Relaxed structures: Fm-3m SrSe(100) on Pmn21 Te2SO7(010)

2 cells of SrSe(100) on 1 of Te2SO7(010), with [011] along [001]; the film is strained by +4.0% and −0.2% in the plane and −0.4% along its normal. The learned potential PET-MAD placed the film on the substrate, for up to three pairs of terminations. DFT then relaxed up to 6 Å on each side of the interface, with the rest of the substrate held and the rest of the film rigid, and the same atoms of each slab alone.

The interface (42 O, 6 S, 12 Se, 12 Sr and 12 Te atoms), relaxed in r2SCAN+rVV10:
84
Lattice="4.5979 0 0 0 8.8242 0 0 0 56" pbc="T T F"
O 0.319 4.415 7.45
S 4.328 4.416 8.738
O 3.463 3.195 8.953
O 3.466 5.638 8.955
O 0.731 4.413 9.868
Te 2.303 2.673 10.721
Te 2.296 6.148 10.729
O 3.974 1.97 11.336
O 3.965 6.855 11.343
O 2.817 4.411 11.39
O 1.686 2.403 12.644
O 1.678 6.41 12.651
O 0.513 8.822 12.681
Te 4.594 1.777 13.251
Te 4.589 7.047 13.256
O 0.136 4.412 14.248
O 3.021 0 14.377
O 1.102 1.22 15.168
O 1.102 7.604 15.168
S 1.938 0 15.373
S 4.237 4.412 15.619
O 3.401 3.192 15.824
O 3.401 5.632 15.824
O 0.722 4.412 16.614
O 2.435 0 16.744
Te 2.282 2.643 17.722
Te 2.282 6.181 17.722
O 4.002 2.091 18.307
O 2.716 4.412 18.331
O 4.002 6.733 18.307
O 0.418 0 19.592
O 1.703 2.321 19.616
O 1.703 6.503 19.616
Te 4.58 1.769 20.201
Te 4.58 7.055 20.201
O 0.136 4.412 21.179
O 3.021 0 21.308
O 1.102 1.22 22.099
O 1.102 7.604 22.099
S 1.938 0 22.304
S 4.237 4.412 22.549
O 3.401 3.192 22.755
O 3.401 5.632 22.755
O 0.722 4.412 23.545
O 2.436 0 23.679
Te 2.288 2.636 24.665
Te 2.279 6.178 24.663
O 2.782 4.407 25.246
O 3.979 2.023 25.274
O 3.968 6.796 25.271
O 0.488 8.812 26.517
O 1.669 2.419 26.573
O 1.658 6.38 26.569
Te 4.594 1.729 27.176
Te 4.584 7.071 27.174
O 3.017 8.807 28.032
O 1.158 1.202 28.963
O 1.15 7.588 28.955
S 2.008 8.804 29.153
O 2.631 8.794 30.435
Se 0.261 2.13 32.967
Se 0.261 6.489 32.96
Sr 2.566 8.722 33.014
Sr 2.557 4.309 33.1
Sr 0.256 2.09 36.081
Se 2.555 4.304 36.124
Sr 0.256 6.517 36.08
Se 2.555 8.714 36.106
Se 0.255 2.096 39.205
Sr 2.554 4.302 39.205
Se 0.255 6.508 39.205
Sr 2.554 8.714 39.205
Sr 0.255 2.096 42.318
Se 2.554 4.302 42.318
Sr 0.255 6.508 42.318
Se 2.554 8.714 42.318
Se 0.254 2.098 45.412
Sr 2.56 4.307 45.437
Se 0.254 6.51 45.412
Sr 2.56 8.719 45.437
Sr 0.256 2.099 48.454
Se 2.553 4.306 48.536
Sr 0.256 6.511 48.454
Se 2.553 8.718 48.536

The strained slab of Fm-3m SrSe(100) alone (12 Se and 12 Sr atoms), relaxed in r2SCAN+rVV10:
24
Lattice="4.5979 0 0 0 8.8242 0 0 0 28.8" pbc="T T F"
Se 0.238 2.079 6.626
Se 0.238 6.491 6.626
Sr 2.539 4.284 6.707
Sr 2.539 8.696 6.707
Sr 0.239 2.076 9.723
Se 2.536 4.283 9.749
Sr 0.239 6.488 9.723
Se 2.536 8.695 9.749
Se 0.238 2.075 12.843
Sr 2.537 4.281 12.843
Se 0.238 6.487 12.843
Sr 2.537 8.693 12.843
Sr 0.238 2.075 15.956
Se 2.537 4.281 15.956
Sr 0.238 6.487 15.956
Se 2.537 8.693 15.956
Se 0.237 2.077 19.05
Sr 2.544 4.286 19.075
Se 0.237 6.489 19.05
Sr 2.544 8.698 19.075
Sr 0.24 2.078 22.093
Sr 0.24 6.49 22.093
Se 2.537 4.285 22.174
Se 2.537 8.697 22.174
